Relaxed structures: C2/m Hf2Te(100) on Pnma TiSi(110)

2 cells of Hf2Te(100) on 2 of TiSi(110), with [010] along [1-10]; the film is strained by −0.4% and −0.6% in the plane and +0.3% along its normal. The learned potential PET-MAD placed the film on the substrate, for up to three pairs of terminations. DFT then relaxed up to 6 Å on each side of the interface, with the rest of the substrate held and the rest of the film rigid, and the same atoms of each slab alone.

The interface (32 Hf, 32 Si, 16 Te and 32 Ti atoms), relaxed in r2SCAN+rVV10:
112
Lattice="0 7.4433 0 -9.9762 0 0 0 0 40.32" pbc="T T F"
Ti -8.03 5.649 6.992
Ti -3.042 5.649 6.992
Si -5.536 4.837 7.063
Si -0.548 4.837 7.063
Si -8.194 0.673 7.287
Si -3.206 0.673 7.287
Ti -5.611 7.326 7.941
Ti -0.623 7.326 7.941
Ti -9.339 2.788 8.368
Ti -4.351 2.788 8.368
Si -6.794 2.088 8.538
Si -1.806 2.088 8.538
Si -9.294 5.229 9.051
Si -4.306 5.229 9.051
Ti -6.86 4.489 9.425
Ti -1.872 4.489 9.425
Ti -8.126 7.371 9.87
Ti -3.138 7.371 9.87
Si -5.734 6.614 10.333
Si -0.746 6.614 10.333
Si -8.173 2.362 10.566
Si -3.185 2.362 10.566
Ti -5.622 1.622 10.971
Ti -0.634 1.622 10.971
Ti -9.341 4.475 11.478
Ti -4.353 4.475 11.478
Si -6.762 3.738 11.874
Si -1.774 3.738 11.874
Si -9.254 6.939 12.144
Si -4.266 6.939 12.144
Ti -6.843 6.191 12.561
Ti -1.855 6.191 12.561
Ti -8.121 1.627 13.032
Ti -3.133 1.627 13.032
Si -5.715 0.873 13.438
Si -0.704 0.879 13.444
Si -3.207 4.102 13.722
Si -8.199 4.092 13.757
Ti -0.637 3.348 14.132
Ti -5.619 3.362 14.11
Ti -4.364 6.21 14.631
Ti -9.357 6.221 14.656
Si -6.794 5.486 15.063
Si -1.809 5.463 15.066
Si -9.232 1.241 15.317
Si -4.266 1.23 15.258
Ti -1.857 0.486 15.711
Ti -6.831 0.488 15.766
Ti -3.099 3.327 16.127
Ti -8.125 3.415 16.259
Si -5.667 2.66 16.506
Si -0.677 2.629 16.558
Si -3.278 5.704 17.011
Si -8.204 5.866 17.017
Ti -0.624 5.034 17.348
Ti -5.704 5.117 17.345
Ti -4.418 0.569 17.666
Ti -9.391 0.514 17.796
Si -1.851 7.074 18.166
Si -4.323 3.135 18.381
Si -6.807 7.315 18.43
Ti -1.909 2.021 18.568
Si -9.39 2.98 18.629
Ti -6.802 2.447 18.651
Hf -8.344 5.237 19.741
Hf -8.595 1.249 20.677
Te -3.279 5.073 20.746
Hf -0.937 6.82 20.654
Te -3.179 1.393 20.875
Hf -0.919 3.44 20.856
Te -6.535 3.236 21.373
Te -6.517 6.843 21.529
Hf -3.978 6.917 22.835
Hf -4 3.248 22.859
Hf -1.309 1.337 23.22
Hf -9.014 3.282 23.215
Hf -9.033 6.785 23.154
Hf -1.478 5.08 23.291
Hf -6.535 1.364 23.646
Hf -6.482 5.005 23.71
Te -3.955 1.343 25.021
Te -3.966 5.075 25.093
Hf -9.463 1.323 25.707
Hf -1.821 3.201 25.682
Hf -9.463 5.044 25.707
Hf -1.821 6.923 25.682
Te -7.193 3.195 25.797
Te -7.193 6.916 25.797
Te -3.328 3.171 28.278
Te -3.328 6.892 28.278
Hf -1.062 1.318 28.373
Hf -8.701 3.16 28.395
Hf -1.062 5.04 28.373
Hf -8.701 6.881 28.395
Te -6.564 1.31 29.063
Te -6.564 5.032 29.063
Hf -3.973 1.31 30.397
Hf -3.973 5.032 30.397
Hf -1.437 3.174 30.756
Hf -1.437 6.895 30.756
Hf -9.093 1.311 30.905
Hf -9.093 5.033 30.905
Hf -6.539 3.171 31.298
Hf -6.539 6.893 31.298
Te -3.977 3.17 32.636
Te -3.977 6.892 32.636
Hf -1.762 1.31 33.044
Hf -1.762 5.032 33.044
Hf -9.442 3.17 33.276
Hf -9.442 6.892 33.276
Te -7.21 1.31 33.414
Te -7.21 5.032 33.414

The strained slab of C2/m Hf2Te(100) alone (32 Hf and 16 Te atoms), relaxed in r2SCAN+rVV10:
48
Lattice="0 7.4433 0 -9.9762 0 0 0 0 25.92" pbc="T T F"
Te -3.217 1.312 6.559
Te -3.217 5.033 6.559
Hf -0.988 3.172 6.871
Hf -0.988 6.893 6.871
Hf -8.64 1.31 6.973
Hf -8.64 5.032 6.973
Te -6.463 3.171 7.263
Te -6.463 6.893 7.263
Hf -3.991 3.173 8.685
Hf -3.991 6.895 8.685
Hf -1.413 1.312 9.151
Hf -9.079 3.17 9.211
Hf -1.413 5.033 9.151
Hf -9.079 6.891 9.211
Hf -6.514 1.31 9.565
Hf -6.514 5.032 9.565
Te -3.957 1.313 10.919
Te -3.957 5.035 10.919
Hf -1.828 3.179 11.631
Hf -1.828 6.9 11.631
Hf -9.47 1.3 11.656
Te -7.2 3.172 11.746
Hf -9.47 5.022 11.656
Te -7.2 6.894 11.746
Te -3.335 3.148 14.227
Te -3.335 6.87 14.227
Hf -1.069 1.296 14.322
Hf -8.709 3.137 14.344
Hf -1.069 5.017 14.322
Hf -8.709 6.859 14.344
Te -6.571 1.288 15.012
Te -6.571 5.009 15.012
Hf -3.98 1.288 16.346
Hf -3.98 5.009 16.346
Hf -1.444 3.151 16.705
Hf -1.444 6.873 16.705
Hf -9.1 1.289 16.854
Hf -9.1 5.01 16.854
Hf -6.547 3.148 17.247
Hf -6.547 6.87 17.247
Te -3.984 3.148 18.585
Te -3.984 6.869 18.585
Hf -1.77 1.288 18.993
Hf -1.77 5.009 18.993
Hf -9.45 3.148 19.226
Hf -9.45 6.869 19.226
Te -7.217 1.287 19.363
Te -7.217 5.009 19.363

The interface (32 Hf, 32 Si, 16 Te and 32 Ti atoms), relaxed in r2SCAN+rVV10:
112
Lattice="0 7.4433 0 -9.9762 0 0 0 0 40.32" pbc="T T F"
Si -8.141 0.611 6.821
Si -3.153 0.611 6.821
Ti -5.627 0.014 7.438
Ti -0.639 0.014 7.438
Ti -9.374 2.746 7.939
Ti -4.386 2.746 7.939
Si -6.843 2.145 8.022
Si -1.855 2.145 8.022
Si -9.343 5.261 8.292
Si -4.355 5.261 8.292
Ti -6.884 4.509 8.95
Ti -1.896 4.509 8.95
Ti -8.123 7.362 9.349
Ti -3.135 7.362 9.349
Si -5.708 6.593 9.769
Si -0.72 6.593 9.769
Si -8.161 2.371 10.073
Si -3.172 2.371 10.073
Ti -5.616 1.622 10.447
Ti -0.628 1.622 10.447
Ti -9.331 4.509 10.888
Ti -4.343 4.509 10.888
Si -6.744 3.751 11.355
Si -1.756 3.751 11.355
Si -9.251 6.955 11.621
Si -4.263 6.955 11.621
Ti -6.847 6.202 12.041
Ti -1.859 6.202 12.041
Ti -8.121 1.627 12.493
Ti -3.133 1.627 12.493
Si -5.71 0.879 12.911
Si -0.722 0.879 12.911
Si -8.204 4.101 13.189
Si -3.216 4.101 13.189
Ti -5.627 3.353 13.607
Ti -0.639 3.353 13.607
Ti -9.34 6.233 14.077
Ti -4.347 6.238 14.077
Si -6.766 5.484 14.469
Si -1.78 5.481 14.501
Si -9.248 1.259 14.769
Si -4.257 1.268 14.76
Ti -6.832 0.508 15.184
Ti -1.829 0.499 15.273
Ti -8.1 3.393 15.67
Ti -3.137 3.404 15.698
Si -5.66 2.636 16.09
Si -0.694 2.644 16.057
Si -8.162 5.889 16.33
Si -3.177 5.903 16.353
Ti -5.598 5.132 16.686
Ti -0.611 5.115 16.739
Ti -9.321 0.513 17.223
Ti -4.323 0.546 17.19
Si -6.744 7.213 17.715
Si -9.29 2.918 18.003
Si -1.779 7.167 18.006
Ti -1.902 2.253 18.233
Si -4.309 2.861 18.177
Ti -6.879 2.241 18.263
Ti -8.138 5.097 18.698
Ti -3.226 5.154 18.695
Si -0.843 4.34 19.118
Si -5.696 4.436 19.084
Hf -2.666 0.372 20.646
Te -7.932 0.227 20.696
Hf -0.154 2.081 20.691
Hf -0.275 5.971 20.985
Hf -2.6 3.812 21.058
Te -8.021 4.005 21.187
Te -4.658 5.89 21.548
Te -4.769 2.059 21.646
Hf -7.275 2.005 23.03
Hf -7.219 5.996 23.022
Hf -9.763 0.299 23.368
Hf -2.217 2.058 23.436
Hf -9.911 3.999 23.416
Hf -2.217 5.926 23.436
Hf -4.73 4.021 23.809
Hf -4.737 0.25 23.877
Te -7.311 4.002 25.146
Te -7.294 0.273 25.315
Hf -1.803 0.261 25.886
Hf -9.445 2.139 25.861
Hf -1.803 3.982 25.886
Hf -9.445 5.861 25.861
Te -4.073 2.133 25.976
Te -4.073 5.855 25.976
Te -7.938 2.109 28.457
Te -7.938 5.83 28.457
Hf -0.228 0.257 28.552
Hf -2.565 2.098 28.574
Hf -0.228 3.978 28.552
Hf -2.565 5.82 28.574
Te -4.702 0.249 29.242
Te -4.702 3.97 29.242
Hf -7.293 0.248 30.576
Hf -7.293 3.97 30.576
Hf -9.829 2.112 30.936
Hf -9.829 5.833 30.936
Hf -2.173 0.249 31.084
Hf -2.173 3.971 31.084
Hf -4.727 2.109 31.477
Hf -4.727 5.831 31.477
Te -7.289 2.108 32.816
Te -7.289 5.83 32.816
Hf -9.504 0.248 33.224
Hf -9.504 3.97 33.224
Hf -1.824 2.108 33.456
Hf -1.824 5.83 33.456
Te -4.056 0.248 33.593
Te -4.056 3.97 33.593
